Relaxed point defects in Ti9Ni2Ru18B8 (P4/mbm)

Each is one defect in a periodic cell, named by the atoms that it adds and removes. Nearby atoms may have rearranged, and its site needn't be the most stable one. Unless it was free, the lattice is the bulk crystal's, which may come from another functional.

One Ti vacancy (B48Ni12Ru108Ti53, net moment 20.2 μB), relaxed in r2SCAN:
221
Lattice="0 0 8.9397 17.4685 0 0 17.4685 17.4685 17.8793" pbc="T T T"
Ru 5.768 0.89 1.49
Ru 15.745 1.201 1.491
Ru 10.13 1.396 1.49
Ru 13.001 1.416 1.49
Ti 3.29 0.603 2.98
B 11.578 0.644 2.98
Ni 7.875 0.85 2.98
B 14.492 2.11 2.98
B 9.378 2.844 2.98
Ru 5.767 0.89 4.47
Ru 15.744 1.199 4.47
Ru 10.131 1.397 4.47
Ru 13.002 1.417 4.47
Ru 18.674 1.721 4.47
Ru 3.68 2.937 4.47
Ru 7.825 2.958 4.47
Ru 14.537 3.683 4.47
Ru 10.151 4.267 4.47
Ti 3.29 0.603 5.959
B 11.578 0.644 5.96
Ni 7.875 0.85 5.959
B 14.492 2.11 5.96
B 9.378 2.844 5.96
Ti 5.737 2.99 5.959
B 19.578 2.977 5.959
Ti 16.85 3.28 5.96
Ti 12.19 3.456 5.96
Ti 20.917 5.291 5.958
Ti 8.111 5.448 5.959
Ti 14.483 5.749 5.96
B 10.844 5.758 5.96
Ru 5.768 0.89 7.449
Ru 15.745 1.201 7.449
Ru 10.13 1.396 7.449
Ru 13.001 1.416 7.45
Ru 18.674 1.72 7.449
Ru 3.68 2.937 7.449
Ru 7.824 2.957 7.449
Ru 14.535 3.683 7.45
Ru 10.15 4.267 7.45
Ru 18.886 4.468 7.447
Ru 5.785 5.063 7.449
Ru 12.417 5.801 7.45
Ru 16.574 5.782 7.449
Ru 9.935 7.01 7.449
Ti 0.005 0.002 8.94
Ti 3.292 0.62 8.94
B 11.578 0.643 8.94
Ni 7.875 0.85 8.94
B 14.493 2.109 8.94
B 9.377 2.843 8.94
Ti 5.738 2.99 8.94
B 19.576 2.977 8.94
Ti 16.85 3.283 8.94
Ti 12.19 3.456 8.94
Ti 20.915 5.285 8.94
Ti 8.11 5.45 8.94
Ti 14.484 5.75 8.94
B 10.843 5.758 8.94
B 18.123 5.902 8.94
B 23.21 6.632 8.94
Ni 16.629 7.895 8.94
Ti 12.017 8.116 8.94
B 20.309 8.109 8.94
Ru 18.674 1.72 10.431
Ru 3.68 2.937 10.43
Ru 7.824 2.957 10.43
Ru 14.535 3.683 10.43
Ru 10.15 4.267 10.429
Ru 18.886 4.468 10.432
Ru 5.785 5.063 10.43
Ru 12.417 5.801 10.43
Ru 16.574 5.782 10.43
Ru 9.935 7.01 10.431
Ru 18.876 7.341 10.425
Ru 21.729 7.344 10.431
Ru 24.479 7.529 10.432
Ru 14.516 7.84 10.43
Ru 20.448 9.697 10.356
Ru 10.454 9.94 10.431
Ru 16.075 10.142 10.425
Ru 13.202 10.152 10.432
Ti 5.737 2.99 11.92
B 19.578 2.977 11.92
Ti 16.85 3.28 11.92
Ti 12.19 3.456 11.919
Ti 20.917 5.291 11.921
Ti 8.111 5.448 11.92
Ti 14.483 5.749 11.919
B 10.844 5.758 11.92
B 18.129 5.907 11.924
B 23.211 6.636 11.924
Ni 16.631 7.897 11.917
Ti 12.014 8.116 11.92
B 20.307 8.19 11.886
Ti 26.198 8.739 11.921
Ti 22.921 9.349 11.922
B 14.641 9.395 11.924
Ni 18.352 9.618 11.87
B 11.711 10.844 11.92
B 16.924 11.573 11.886
Ru 18.886 4.472 13.41
Ru 5.784 5.063 13.41
Ru 12.417 5.803 13.41
Ru 16.573 5.791 13.41
Ru 9.933 7.01 13.41
Ru 21.721 7.345 13.41
Ru 18.877 7.36 13.41
Ru 24.475 7.534 13.41
Ru 14.525 7.838 13.41
Ru 20.422 9.678 13.41
Ru 10.455 9.94 13.41
Ru 16.094 10.143 13.41
Ru 13.206 10.152 13.41
Ru 24.976 10.466 13.41
Ru 18.413 11.688 13.41
Ru 22.491 11.658 13.41
Ru 29.139 12.414 13.41
Ru 16.08 12.987 13.41
B 18.129 5.907 14.895
B 23.211 6.636 14.895
Ni 16.631 7.897 14.902
Ti 12.014 8.116 14.9
B 20.307 8.19 14.934
Ti 26.198 8.739 14.898
Ti 22.921 9.349 14.897
B 14.641 9.395 14.895
Ni 18.352 9.618 14.949
B 11.711 10.844 14.899
B 16.924 11.573 14.934
Ti 20.467 11.732 14.944
B 24.029 11.706 14.924
Ti 26.806 12.024 14.899
Ti 14.026 12.183 14.898
Ti 22.73 13.996 14.908
Ti 18.084 14.186 14.897
B 15.371 14.477 14.895
Ti 29.193 14.472 14.899
Ru 18.876 7.341 16.394
Ru 21.729 7.344 16.388
Ru 24.479 7.529 16.387
Ru 14.516 7.84 16.389
Ru 10.454 9.94 16.388
Ru 16.075 10.142 16.394
Ru 13.202 10.152 16.387
Ru 24.991 10.46 16.389
Ru 22.479 11.625 16.418
Ru 29.14 12.414 16.389
Ru 16.078 12.995 16.388
Ru 24.759 13.193 16.396
Ru 20.359 13.744 16.418
Ru 27.093 14.502 16.389
Ru 31.265 14.519 16.389
Ru 16.263 15.745 16.387
Ru 20.448 9.697 16.463
Ru 18.431 11.714 16.463
Ti 26.205 8.739 17.879
Ti 22.977 9.318 17.879
B 14.636 9.389 17.879
Ni 18.342 9.608 17.879
B 11.711 10.842 17.879
B 16.843 11.575 17.879
B 24.05 11.703 17.879
Ti 26.823 12.026 17.879
Ti 14.019 12.181 17.879
Ti 22.677 13.943 17.879
Ti 18.053 14.243 17.879
B 15.367 14.476 17.879
Ti 29.193 14.472 17.879
B 25.538 14.609 17.879
B 20.437 15.316 17.879
Ni 27.052 16.609 17.879
B 23.343 16.803 17.879
Ti 31.653 16.845 17.879
Ru 22.479 11.625 19.341
Ru 18.431 11.714 19.296
Ru 20.359 13.744 19.341
Ru 24.991 10.46 19.37
Ru 29.14 12.414 19.37
Ru 16.078 12.995 19.371
Ru 24.759 13.193 19.362
Ru 27.093 14.502 19.37
Ru 31.265 14.519 19.37
Ru 16.263 15.745 19.371
Ru 21.927 16.025 19.362
Ru 24.8 16.065 19.369
Ru 19.194 16.257 19.37
Ru 29.16 16.558 19.37
Ti 20.467 11.732 20.814
B 24.029 11.706 20.834
B 20.44 15.295 20.834
Ti 26.806 12.024 20.86
Ti 14.026 12.183 20.861
Ti 22.73 13.996 20.851
Ti 18.084 14.186 20.862
B 15.371 14.477 20.863
Ti 29.193 14.472 20.86
B 25.537 14.609 20.86
Ni 27.052 16.61 20.86
B 23.343 16.803 20.86
Ti 31.65 16.845 20.86
Ti 17.474 17.464 20.861
Ru 24.759 13.191 22.349
Ru 20.392 13.757 22.349
Ru 27.093 14.501 22.349
Ru 31.265 14.518 22.349
Ru 16.269 15.741 22.349
Ru 21.925 16.025 22.349
Ru 24.798 16.064 22.349
Ru 19.201 16.242 22.349
Ru 29.161 16.559 22.349
B 25.537 14.609 23.839
Ni 27.052 16.61 23.839
B 23.343 16.803 23.839
Ti 31.65 16.845 23.839
Ti 17.474 17.464 23.838
B 20.44 15.295 23.864
Ru 21.927 16.025 25.336
Ru 24.8 16.065 25.329
Ru 19.194 16.257 25.329
Ru 29.16 16.558 25.328
